Relaxed surfaces of CrRe3P16B8Na3Ca (R3m)

Miller indices refer to the conventional cell with roughly a = 6.4 Å, c = 38.2 Å. A slab's termination, or an adsorbate's site, needn't be the most stable one. Unless it was free, the lattice is the bulk crystal's, which may come from another functional.

A (0001) slab (8 B, 1 Ca, 1 Cr, 3 Na, 16 P and 3 Re atoms), relaxed in r2SCAN with the first 8 atoms held:
32
Lattice="6.4519 0 0 -3.2259 5.5875 0 0 0 25.8209" pbc="T T F"
B 0 0 12.439
B -1.602 2.8 12.427
B 1.602 2.8 12.427
B 0 5.575 12.427
P 1.621 0.936 13.101
P 4.831 0.936 13.101
P 0 3.725 13.134
P 3.226 3.716 13.101
P 0 0 7.438
P -1.557 2.826 7.594
P 1.557 2.826 7.594
P 0 5.523 7.594
Re 1.596 0.922 9.005
Re 4.856 0.922 9.005
Cr 0 3.725 9.028
Re 3.226 3.744 9.005
P 0 0 10.498
P -1.571 2.818 10.462
P 1.571 2.818 10.462
P 0 5.538 10.462
Ca 0 0 15.287
Na 3.226 0.007 15.298
Na 1.619 2.79 15.298
Na 4.833 2.79 15.298
B 1.615 0.932 17.588
B 4.837 0.932 17.588
B 0 3.725 17.633
B 3.226 3.723 17.588
P 3.226 1.862 17.712
P 0 1.864 17.752
P -1.611 4.655 17.752
P 1.611 4.655 17.752

A (11-20) slab (32 B, 4 Ca, 4 Cr, 12 Na, 64 P and 12 Re atoms), relaxed in r2SCAN:
128
Lattice="11.175 0 0 3.725 12.718 0 0 0 28.0257" pbc="T T F"
Na 10.095 6.472 7.013
P 12.221 8.199 7.517
P 8.405 4.252 7.586
P 9.934 1.322 7.652
P 13.721 11.136 7.664
B 9.891 3.168 7.997
B 13.672 9.316 8.07
P 10.049 11.02 8.396
Re 11.892 12.467 8.399
Ca 2.546 5.888 8.533
Na 7.047 6.572 8.579
P 11.249 4.074 9.032
P 9.458 8.916 8.996
P 1.876 1.39 9.088
P 7.158 1.679 9.11
B 7.312 3.635 9.13
P 5.41 4.24 9.105
P 5.634 11.289 9.096
P 3.809 8.525 9.225
B 11.37 8.597 9.175
Re 14.834 12.68 9.212
Cr 5.635 0.093 9.406
B 1.688 3.165 9.517
B 5.418 9.52 9.56
Na 10.344 6.331 10.477
P 8.372 4.177 10.734
B 8.506 9.348 10.725
Re 2.904 0.03 10.798
Re 8.518 0.03 10.776
P 10.35 1.506 10.839
P 4.69 1.594 10.791
B 4.676 3.536 10.797
B 10.242 3.487 10.771
P 2.798 4.115 10.79
Na 4.709 6.375 10.843
P 6.64 8.643 10.75
P 12.206 8.609 10.841
P 8.459 11.283 10.773
B 2.878 9.224 10.886
P 14.073 11.221 10.891
Na 1.915 6.359 12.3
Ca 7.519 6.368 12.335
Cr 0.082 0.021 12.381
Re 5.651 0.05 12.376
P 1.871 1.489 12.382
P 7.515 1.532 12.383
B 1.846 3.459 12.418
B 7.478 3.486 12.385
P 5.602 4.149 12.435
P 11.178 4.173 12.375
P 9.39 8.645 12.353
B 5.678 9.318 12.418
B 11.243 9.3 12.397
P 5.624 11.288 12.383
P 11.249 11.27 12.364
P 3.837 8.596 12.474
Na 10.323 6.385 13.928
Re 2.818 0.036 14.022
Re 8.406 0.036 14.004
P 10.319 1.473 13.952
B 4.681 3.448 14.046
B 10.269 3.448 13.979
P 2.823 4.139 14.011
P 8.411 4.139 14.015
P 6.617 8.647 14.014
P 12.205 8.647 14.011
B 2.882 9.344 14.044
B 8.469 9.344 13.982
P 14.058 11.316 13.973
P 4.732 1.473 14.074
Na 4.735 6.385 14.098
P 8.471 11.316 14.052
Cr 5.67 0.021 15.645
P 1.928 1.532 15.643
P 7.458 1.489 15.644
B 1.891 3.486 15.64
B 7.433 3.459 15.607
P 11.189 4.149 15.59
P 9.425 8.596 15.551
B 5.656 9.3 15.629
B 11.265 9.318 15.608
P 11.212 11.288 15.643
Re 0.064 0.05 15.65
P 5.591 4.173 15.65
Ca 1.931 6.368 15.691
Na 7.502 6.359 15.726
P 3.802 8.645 15.673
P 5.661 11.27 15.662
B 8.465 9.224 17.14
P 8.485 11.221 17.135
Re 2.931 0.03 17.25
Re 8.492 0.03 17.228
P 4.763 1.506 17.187
P 10.278 1.594 17.235
B 10.264 3.536 17.228
P 8.385 4.115 17.236
Na 10.297 6.375 17.183
P 6.619 8.609 17.185
B 4.655 3.487 17.255
P 2.785 4.177 17.292
P 12.228 8.643 17.275
B 2.918 9.348 17.301
P 14.046 11.283 17.253
Na 4.757 6.331 17.549
B 7.276 3.165 18.509
B 11.006 9.52 18.466
Cr 0.047 0.093 18.62
P 9.397 8.525 18.801
Re 9.246 12.68 18.814
P 7.464 1.39 18.938
P 1.57 1.679 18.916
B 1.724 3.635 18.896
P 10.998 4.24 18.921
B 5.782 8.597 18.851
P 11.221 11.289 18.93
P 5.661 4.074 18.994
P 3.87 8.916 19.029
Na 12.634 6.572 19.447
Ca 8.133 5.888 19.493
P 4.462 11.02 19.629
Re 6.304 12.467 19.627
B 4.304 3.168 20.029
B 8.085 9.316 19.955
P 4.346 1.322 20.374
P 2.818 4.252 20.44
P 8.134 11.136 20.361
P 6.633 8.199 20.509
Na 4.508 6.472 21.013

A (1 0 -1 10) slab (32 B, 4 Ca, 4 Cr, 12 Na, 64 P and 12 Re atoms), relaxed in r2SCAN with the first 50 atoms held:
128
Lattice="6.4519 0 0 0 22.5529 0 0 0 27.0244" pbc="T T F"
P 1.621 4.612 11.155
P 4.831 4.612 11.155
Na 1.613 8.97 11.388
Na 4.839 8.97 11.388
Re 1.621 20.25 11.39
Re 4.831 20.25 11.39
P 1.664 17.864 11.521
P 4.788 17.864 11.521
P 1.62 13.321 11.614
P 4.832 13.321 11.614
B 0 14.45 11.619
B 3.226 14.484 11.587
B 0 5.011 12.23
B 3.226 5.015 12.247
P 1.563 1.568 12.268
P 4.889 1.568 12.268
P 0 6.931 12.738
P 3.226 6.942 12.706
Cr 0 0.003 12.959
Na 0 11.276 12.963
Ca 3.226 11.267 12.977
Re 3.226 22.546 12.958
P 0 20.244 13.146
P 3.226 20.171 13.149
P 0 15.638 13.196
P 3.226 15.617 13.213
B 1.622 16.778 13.154
B 4.83 16.778 13.154
P 0 3.916 13.834
B 1.624 7.307 13.812
B 4.828 7.307 13.812
P 3.226 3.946 13.892
P 1.605 9.226 14.306
P 4.847 9.226 14.306
Re 1.605 2.311 14.541
Re 4.847 2.311 14.541
Na 1.613 13.584 14.539
Na 4.838 13.584 14.539
B 0 19.098 14.738
P 1.562 22.479 14.671
P 4.89 22.479 14.671
P 1.606 17.935 14.765
P 4.846 17.935 14.765
B 3.226 19.064 14.77
P 1.663 6.182 15.419
P 4.789 6.182 15.419
B 0 9.629 15.398
B 3.226 9.626 15.381
P 3.226 11.545 15.889
P 0 11.556 15.857
Na 1.633 2.732 7.35
Na 4.822 2.733 7.35
P 0 17.248 7.394
P 3.226 17.271 7.531
P 1.625 0.049 7.973
P 4.827 0.05 7.972
B 2.373 20.879 7.999
B 4.079 20.879 7.999
P 1.115 13.445 8.334
P 5.337 13.445 8.334
Re 1.535 15.754 8.426
Re 4.916 15.754 8.426
P 1.614 8.556 8.531
P 4.837 8.556 8.531
B 0 9.474 8.978
B 3.226 9.492 8.974
B 0 0.371 9.068
B 3.226 0.515 9.071
P 1.736 19.464 9.1
P 4.715 19.464 9.1
Na 3.226 6.392 9.529
P 0 2.322 9.566
P 3.226 2.398 9.606
Ca 0 6.49 9.73
Cr 3.226 17.896 9.828
Re 0 17.981 9.767
P 3.226 11.157 9.888
B 1.567 12.222 9.913
B 4.885 12.222 9.913
P 0 11.041 10.046
P 3.226 15.598 10.028
P 0 15.648 10.121
B 1.599 2.715 10.66
B 4.853 2.715 10.66
P 0 21.869 10.727
P 3.226 21.876 10.687
Re 0 4.605 16.107
Cr 3.226 4.614 16.114
Na 3.197 16.07 16.094
Ca 6.383 16.068 16.127
P 0 2.239 16.284
P 3.226 2.31 16.28
B 4.844 21.347 16.299
B 1.613 21.358 16.301
P 0.015 20.2 16.386
P 3.217 20.216 16.38
P 3.224 8.46 16.907
P 0.001 8.51 16.96
B 4.856 11.821 16.986
B 1.605 11.915 17.012
P 4.875 13.661 17.6
P 1.63 13.853 17.576
Re 1.616 6.896 17.716
Re 4.836 6.9 17.72
B 3.227 1.125 17.849
P 1.662 4.535 17.817
P 4.791 4.538 17.817
B 0 1.095 17.888
P 1.614 22.517 17.886
P 4.84 22.513 17.883
Na 4.847 18.681 18.123
B 3.32 14.53 18.203
Na 1.669 18.308 18.239
B 6.419 14.479 18.29
P 1.561 10.599 18.52
P 4.897 10.553 18.509
Cr 0.013 9.101 19.031
Re 3.216 9.129 19.029
P 6.003 16.14 19.034
P 3.759 16.174 18.972
B 1.601 3.17 19.107
B 4.851 3.172 19.106
P 0 2.227 19.593
P 3.227 2.275 19.581
P 3.223 6.846 19.573
P 0.004 6.908 19.559
Na 0.002 21.858 20.116
Ca 3.225 22.116 20.148

A (0 1 -1 11) slab (32 B, 4 Ca, 4 Cr, 12 Na, 64 P and 12 Re atoms), relaxed in r2SCAN with the first 48 atoms held:
128
Lattice="6.4519 0 0 3.2259 24.1139 0 0 0 26.6482" pbc="T T F"
Ca 3.226 4.927 11.47
Na 6.452 4.937 11.484
Re 4.847 16.99 11.487
Re 8.057 16.99 11.487
P 4.889 19.369 11.725
P 8.015 19.369 11.725
B 6.452 22.742 11.94
B 3.226 22.759 11.944
B 3.226 9.63 11.983
B 6.452 9.646 12.027
P 4.847 23.903 12.013
P 8.057 23.903 12.013
P 4.788 13.087 12.199
P 8.116 13.087 12.199
P 3.226 7.707 12.432
P 6.452 7.701 12.406
Na 1.613 2.562 12.958
Na 4.838 2.562 12.958
Cr 3.226 14.622 12.962
Re 6.452 14.628 12.953
P 3.226 16.922 13.244
P 6.452 16.987 13.24
B 4.85 20.384 13.404
B 8.054 20.384 13.404
B 1.604 7.285 13.492
B 4.848 7.285 13.492
P 3.226 21.518 13.494
P 6.452 21.543 13.517
P 6.452 10.639 13.719
P 3.226 10.665 13.65
P 1.62 5.344 13.899
P 4.832 5.344 13.899
Na 3.226 0.19 14.431
Ca 6.452 0.18 14.417
Re 4.831 12.243 14.434
Re 8.073 12.243 14.434
P 4.789 14.622 14.672
P 8.115 14.622 14.672
B 6.452 4.883 14.93
B 3.226 17.995 14.887
B 6.452 18.012 14.891
B 3.226 4.898 14.974
P 4.831 19.156 14.96
P 8.073 19.156 14.96
P 1.562 8.34 15.146
P 4.89 8.34 15.146
P 3.226 2.954 15.353
P 6.452 2.96 15.379
P 6.462 7.161 7.648
P 3.226 20.173 7.639
P 3.213 7.169 7.666
P 6.452 20.138 7.773
B 1.612 6.171 7.945
B 4.837 6.195 7.945
P 8.044 14.759 7.949
P 4.863 14.761 7.953
Na 4.856 10.249 8.088
B 5.596 16.471 8.097
B 7.308 16.47 8.096
Ca 1.638 10.305 8.236
P 1.616 4.43 8.74
P 4.833 4.442 8.733
Re 4.766 21.621 8.714
Re 8.139 21.62 8.714
P 4.346 23.943 8.693
P 8.558 23.942 8.693
B 6.455 14.223 8.987
B 3.225 14.39 9
B 3.228 3.517 9.111
B 6.448 3.574 9.205
P 4.958 17.867 9.23
P 7.945 17.866 9.229
P 3.235 12.424 9.419
P 6.446 12.343 9.468
Re 3.226 19.326 9.97
Cr 6.452 19.415 10.03
Na 1.576 7.56 10.105
Na 4.865 7.633 10.053
B 1.562 0.943 10.325
B 4.889 0.94 10.326
P 3.227 2.027 10.296
P 6.452 21.706 10.326
P 3.226 21.643 10.404
P 6.449 2.151 10.473
B 1.63 12.024 10.548
B 4.822 12.017 10.547
P 3.226 15.387 10.737
P 6.452 15.366 10.699
P 1.612 10.111 10.995
P 4.838 10.114 10.963
Na 4.843 21.918 15.734
Cr 6.452 9.85 15.894
Re 3.226 9.862 15.911
Na 8.079 21.943 15.988
P 6.453 12.12 16.189
P 3.226 12.196 16.183
B 4.828 15.671 16.366
B 8.076 15.672 16.366
B 4.829 2.547 16.491
B 1.627 2.622 16.468
P 6.45 6.007 16.512
P 3.227 16.819 16.494
P 6.451 16.782 16.466
P 3.227 5.974 16.565
P 4.854 0.579 16.947
P 1.627 0.73 16.936
Ca 6.389 19.502 17.317
Re 1.605 7.53 17.389
Re 4.846 7.533 17.387
Na 3.2 19.551 17.446
B 6.404 23.901 17.437
B 3.228 13.521 17.495
B 6.455 13.489 17.467
B 3.306 23.912 17.464
P 1.556 9.926 17.707
P 4.896 9.929 17.706
P 4.849 14.399 17.981
P 8.06 14.4 17.982
P 1.671 3.83 18.051
P 4.785 3.794 18.059
P 5.973 22.265 18.249
P 3.728 22.27 18.27
Re 6.444 5.244 18.61
Cr 3.236 5.28 18.609
Na 8.038 16.84 19.147
P 3.228 7.444 19.202
P 6.45 7.501 19.217
Na 4.804 16.819 19.185

A (0001) slab (16 B, 2 Ca, 2 Cr, 6 Na, 32 P and 6 Re atoms), relaxed in r2SCAN with the first 24 atoms held:
64
Lattice="6.4519 0 0 0 11.175 0 0 0 27.7547" pbc="T T F"
P 1.664 0.961 12.433
P 4.788 0.961 12.433
P 0 3.725 12.389
P 3.226 3.666 12.433
P 1.562 6.548 12.433
P 4.89 6.548 12.433
P 0 9.254 12.433
P 3.226 9.312 12.389
Re 0 1.872 13.886
Cr 3.226 1.862 13.89
Re 1.605 4.652 13.886
Re 4.847 4.652 13.886
Cr 0 7.45 13.89
Re 3.226 7.459 13.886
Re 1.621 10.239 13.886
Re 4.831 10.239 13.886
P 1.663 0.96 15.344
P 4.789 0.96 15.344
P 3.226 3.667 15.344
P 1.563 6.548 15.344
P 4.889 6.548 15.344
P 0 9.255 15.344
P 0 3.725 15.375
P 3.226 9.312 15.375
Na 1.587 3.014 7.717
Na 4.865 3.014 7.717
Na 3.226 11.038 7.749
Ca 0 9.095 7.811
P 3.226 7.459 9.719
P 0 1.867 9.797
P 3.226 1.87 9.8
P 1.619 4.683 9.799
P 4.833 4.683 9.799
P 0 7.4 9.828
P 1.605 10.242 9.832
P 4.847 10.242 9.832
B 1.607 0.938 10.444
B 4.845 0.938 10.444
B 0 3.745 10.435
B 1.638 6.531 10.447
B 4.814 6.531 10.447
B 3.226 9.293 10.427
B 3.226 3.74 10.456
B 0 9.284 10.492
B 1.648 0.942 17.328
B 4.804 0.942 17.328
B 0 3.703 17.3
B 3.226 3.698 17.322
B 1.598 6.523 17.332
B 4.854 6.523 17.332
B 0 9.326 17.313
B 3.226 9.331 17.338
P 0 1.809 17.92
P 1.614 4.652 17.943
P 4.838 4.652 17.943
P 0 7.458 17.996
P 3.226 7.451 17.955
P 1.609 10.269 17.974
P 4.842 10.269 17.974
P 3.226 1.877 18.076
Ca 0 3.483 19.956
Na 3.226 5.449 20.032
Na 1.592 8.601 20.057
Na 4.86 8.601 20.057
